Relaxed surfaces of AgCd2GaS4 (I-42m)

Miller indices refer to the conventional cell with roughly a = 5.8 Å, c = 11.0 Å. A slab's termination, or an adsorbate's site, needn't be the most stable one. Unless it was free, the lattice is the bulk crystal's, which may come from another functional.

A (001) slab with Ag2Ga2S8 beyond the crystal's formula (6 Ag, 8 Cd, 6 Ga and 24 S atoms), relaxed in r2SCAN+rVV10:
44
Lattice="8.2094 0 0 0 8.2094 0 0 0 27.9214" pbc="T T F"
S 6.271 1.005 7.317
S 6.043 3.1 7.317
S 1.939 1.003 7.421
S 2.166 3.101 7.421
Ga 8.173 0.618 8.605
Ga 4.141 3.487 8.605
Ag 8.166 4.18 8.551
Ag 4.148 8.134 8.551
S 4.163 5.702 9.406
S 8.151 6.612 9.406
S 4.166 1.916 10.204
S 8.148 2.189 10.204
Cd 2.052 6.157 10.803
Cd 6.157 6.157 11.002
Cd 2.052 2.052 11.519
Cd 6.157 2.052 11.718
S 1.945 4.31 12.575
S 2.16 8.004 12.575
S 6.375 4.31 12.804
S 5.939 8.004 12.804
Ag 4.088 4.122 13.961
Ga 0.152 4.257 13.961
Ga 3.953 8.057 13.961
Ag 0.017 8.193 13.961
S 3.9 1.835 15.117
S 0.205 2.27 15.117
S 0.205 6.049 15.346
S 3.9 6.265 15.346
Cd 6.157 2.052 16.203
Cd 6.157 6.157 16.403
Cd 2.052 2.052 16.919
Cd 2.052 6.157 17.119
S 6.02 0.062 17.718
S 6.294 4.043 17.718
S 1.598 0.058 18.515
S 2.507 4.047 18.515
Ga 7.592 0.036 19.316
Ga 4.722 4.068 19.316
Ag 4.029 0.043 19.371
Ag 0.075 4.062 19.371
S 5.108 6.044 20.5
S 7.206 6.27 20.5
S 7.205 1.938 20.604
S 5.109 2.166 20.604

A (001) slab with Cd2S4 beyond the crystal's formula (2 Ag, 6 Cd, 2 Ga and 12 S atoms), relaxed in r2SCAN+rVV10:
22
Lattice="5.8049 0 0 0 5.8049 0 0 0 28.296" pbc="T T F"
S 5.057 0.748 7.34
S 0.748 5.057 7.34
Cd 2.902 0 8.639
Cd 0 2.902 8.639
S 1.602 1.602 10.114
S 4.203 4.203 10.114
Ag 0 0 11.333
Ga 2.902 2.902 11.434
S 4.251 1.554 12.679
S 1.554 4.251 12.679
Cd 2.902 0 14.148
Cd 0 2.902 14.148
S 1.349 1.349 15.617
S 4.456 4.456 15.617
Ga 0 0 16.862
Ag 2.902 2.902 16.963
S 4.504 1.301 18.182
S 1.301 4.504 18.182
Cd 2.902 0 19.657
Cd 0 2.902 19.657
S 2.155 2.155 20.956
S 3.65 3.65 20.956

A (001) slab with Cd2S4 beyond the crystal's formula (4 Ag, 10 Cd, 4 Ga and 20 S atoms), relaxed in r2SCAN+rVV10:
38
Lattice="5.8049 0 0 0 11.6099 0 0 0 28.296" pbc="T T F"
S 0.72 0.75 7.376
S 5.088 10.826 7.384
Cd 2.902 11.595 8.56
Cd 0.277 2.422 9.271
Cd 5.527 9.179 9.306
S 1.678 4.279 9.909
S 4.114 7.333 9.946
S 4.056 1.474 10.259
S 1.755 10.126 10.28
Ag 0.01 5.806 11.107
Ga 2.822 3.051 11.406
Ga 2.984 8.561 11.455
Ag 5.803 11.608 11.496
S 4.265 4.311 12.619
S 1.534 1.656 12.708
S 1.511 7.311 12.652
S 4.296 9.951 12.744
Cd 2.969 0.055 14.047
Cd 2.83 5.749 14.124
Cd 5.733 2.959 14.172
Cd 0.067 8.653 14.249
S 4.414 1.396 15.644
S 4.436 7.051 15.588
S 1.393 10.366 15.552
S 1.362 4.396 15.677
Ga 0.082 0.146 16.841
Ag 2.901 8.709 16.8
Ga 5.724 5.656 16.89
Ag 2.912 2.901 17.189
S 1.154 7.233 18.037
S 4.657 10.192 18.016
S 1.212 1.374 18.35
S 4.581 4.428 18.387
Cd 3.18 6.286 19.025
Cd 2.625 11.138 18.99
Cd 5.804 8.722 19.736
S 3.622 7.957 20.92
S 2.185 9.492 20.912

A (001) slab with Ag4Cd4S10 beyond the crystal's formula (6 Ag, 8 Cd, 2 Ga and 18 S atoms), relaxed in r2SCAN+rVV10:
34
Lattice="5.8049 0 0 0 11.6099 0 0 0 27.9214" pbc="T T F"
S 0.075 5.808 8.801
S 1.441 1.408 9.409
Ag 3.083 3.096 9.358
Ag 2.876 8.506 9.356
S 4.516 10.197 9.406
S 4.77 4.602 10.099
S 1.194 6.999 10.104
Cd 2.979 11.606 10.806
Cd 0.293 2.553 11.243
Cd 5.671 9.053 11.236
Cd 2.985 5.798 11.535
S 4.261 1.448 12.582
S 1.693 10.163 12.583
S 1.604 4.122 12.776
S 4.352 7.489 12.772
Ag 0.073 0 13.961
Ga 2.978 2.744 13.962
Ag 0.074 5.805 13.961
Ga 2.978 8.865 13.959
S 4.352 4.12 15.149
S 1.604 7.488 15.146
S 1.693 1.447 15.339
S 4.261 10.162 15.34
Cd 2.985 5.812 16.387
Cd 5.671 2.556 16.685
Cd 0.293 9.057 16.679
Cd 2.979 0.004 17.116
S 1.194 4.611 17.817
S 4.77 7.008 17.822
S 4.516 1.413 18.515
S 1.441 10.202 18.512
Ag 2.876 3.104 18.566
Ag 3.083 8.514 18.564
S 0.075 5.802 19.12

A (001) slab (2 Ag, 4 Cd, 2 Ga and 8 S atoms), relaxed in r2SCAN+rVV10:
16
Lattice="5.8049 0 0 0 5.8049 0 0 0 25.3669" pbc="T T F"
Cd 0 2.902 8.462
S 1.481 1.086 8.58
S 4.324 4.719 8.58
Ag 2.902 2.902 9.787
Ga 0 0 9.946
S 4.518 1.414 11.221
S 1.287 4.391 11.221
Cd 2.902 0 12.535
Cd 0 2.902 12.832
S 1.615 1.488 14.146
S 4.19 4.317 14.146
Ga 2.902 2.902 15.421
Ag 0 0 15.58
S 4.384 1.817 16.787
S 1.421 3.988 16.787
Cd 2.902 0 16.905

A (001) slab with Ag2Cd2S4 beyond the crystal's formula (6 Ag, 10 Cd, 4 Ga and 20 S atoms), relaxed in r2SCAN+rVV10:
40
Lattice="5.8049 0 0 0 11.6099 0 0 0 30.8504" pbc="T T F"
S 1.625 1.71 8.445
Ag 0.004 11.604 8.394
S 4.184 9.892 8.459
Cd 2.908 0.003 9.729
Cd 0.484 2.685 10.366
Cd 5.321 8.924 10.388
S 1.464 4.687 11.382
S 4.326 6.922 11.395
S 4.44 1.338 11.47
S 1.367 10.284 11.474
Ag 2.891 3.021 12.576
Ag 2.905 8.594 12.588
Ga 0.002 0.008 12.729
Ga 5.799 5.799 12.659
S 1.361 1.389 13.945
S 4.452 10.233 13.935
S 4.486 4.439 13.992
S 1.307 7.161 13.982
Cd 2.913 0.006 15.384
Cd 2.89 5.799 15.384
Cd 0.01 2.896 15.467
Cd 5.793 8.714 15.466
S 4.264 1.514 16.906
S 1.549 4.28 16.916
S 4.21 7.352 16.869
S 1.583 10.073 16.859
Ga 2.905 2.894 18.122
Ga 2.896 8.714 18.191
Ag 0.003 5.918 18.262
Ag 5.793 11.491 18.275
S 1.538 1.564 19.38
S 4.269 4.228 19.376
S 1.424 7.59 19.456
S 4.367 9.825 19.468
Cd 3.386 0.218 20.484
Cd 2.419 5.588 20.462
Cd 0.005 2.899 21.122
S 4.527 1.193 22.406
S 1.281 4.621 22.392
Ag 2.906 2.909 22.457

A (001) slab with Cd4Ga4S14 beyond the crystal's formula (2 Ag, 8 Cd, 6 Ga and 22 S atoms), relaxed in r2SCAN+rVV10:
38
Lattice="5.8049 0 0 0 11.6099 0 0 0 27.9214" pbc="T T F"
S 5.67 10.733 6.588
S 0.648 8.846 6.841
S 4.924 7.442 7.058
Ga 5.678 11.27 8.754
Ga 5.569 6.455 8.936
S 1.242 1.208 9.559
S 4.463 4.645 9.573
S 1.485 7.399 9.906
S 4.271 10.015 9.884
Cd 5.771 2.931 10.972
Cd 2.905 5.801 11.25
Cd 2.776 11.583 11.207
Cd 5.793 8.744 11.482
S 4.208 1.609 12.509
S 1.495 4.198 12.568
S 4.182 7.346 12.822
S 1.543 10.121 12.865
Ga 2.869 2.891 13.841
Ag 5.515 0 13.961
Ag 0.108 5.805 13.961
Ga 2.869 8.718 14.08
S 1.543 1.489 15.057
S 4.182 4.264 15.099
S 1.495 7.412 15.354
S 4.208 10.001 15.412
Cd 5.793 2.866 16.44
Cd 2.776 0.027 16.714
Cd 2.905 5.809 16.672
Cd 5.771 8.678 16.95
S 4.271 1.595 18.038
S 1.485 4.211 18.016
S 4.463 6.964 18.348
S 1.242 10.402 18.362
Ga 5.569 5.155 18.985
Ga 5.678 0.34 19.167
S 4.924 4.168 20.863
S 0.648 2.764 21.08
S 5.67 0.877 21.333

A (001) slab with S2 beyond the crystal's formula (4 Ag, 8 Cd, 4 Ga and 18 S atoms), relaxed in r2SCAN+rVV10:
34
Lattice="5.8049 0 0 0 11.6099 0 0 0 27.9214" pbc="T T F"
S 0.977 4.321 7.054
Ag 2.9 4.103 8.377
Ga 0.412 5.439 8.784
S 1.369 7.252 9.668
S 0.753 0.655 9.785
S 5.005 10.832 9.814
S 4.562 4.504 10.026
Cd 0.046 2.623 11.243
Cd 5.779 8.774 11.169
Cd 2.877 11.546 11.151
Cd 2.814 5.942 11.283
S 1.536 4.183 12.613
S 4.152 1.489 12.699
S 4.274 7.409 12.706
S 1.582 10.008 12.694
Ga 2.903 2.91 13.933
Ag 0.036 0 13.961
Ag 0.065 5.805 13.961
Ga 2.903 8.699 13.989
S 1.582 1.602 15.227
S 4.274 4.201 15.216
S 4.152 10.121 15.222
S 1.536 7.427 15.308
Cd 2.814 5.668 16.639
Cd 0.046 8.987 16.679
Cd 2.877 0.064 16.77
Cd 5.779 2.836 16.753
S 4.562 7.106 17.895
S 5.005 0.778 18.107
S 0.753 10.955 18.136
S 1.369 4.358 18.254
Ga 0.412 6.171 19.138
Ag 2.9 7.507 19.545
S 0.977 7.289 20.868

A (001) slab with Cd6Ga4S12 beyond the crystal's formula (2 Ag, 10 Cd, 6 Ga and 20 S atoms), relaxed in r2SCAN+rVV10:
38
Lattice="5.8049 0 0 0 11.6099 0 0 0 30.8504" pbc="T T F"
S 4.285 1.915 8.533
S 1.52 9.695 8.533
Cd 2.902 0 8.708
Ga 3.408 2.762 10.316
Ga 2.397 8.848 10.316
S 1.661 1.646 11.137
S 4.144 9.964 11.137
S 4.427 4.476 11.23
S 1.378 7.134 11.23
Cd 2.902 0 12.658
Cd 0.127 3.01 12.669
Cd 5.677 8.6 12.669
Cd 2.902 5.805 12.755
S 4.526 1.364 14.029
S 1.279 10.246 14.029
S 1.384 4.478 14.277
S 4.421 7.132 14.277
Ga 0 0 15.338
Ag 3.068 2.902 15.425
Ag 2.737 8.707 15.425
Ga 0 5.805 15.513
S 1.384 1.327 16.574
S 4.421 10.282 16.574
S 4.526 4.441 16.821
S 1.279 7.169 16.821
Cd 2.902 0 18.095
Cd 0.127 2.795 18.182
Cd 2.902 5.805 18.192
Cd 5.677 8.815 18.182
S 4.427 1.329 19.621
S 1.378 10.281 19.621
S 1.661 4.159 19.713
S 4.144 7.451 19.713
Ga 3.408 3.043 20.534
Ga 2.397 8.567 20.534
Cd 2.902 5.805 22.142
S 4.285 3.89 22.317
S 1.52 7.72 22.317
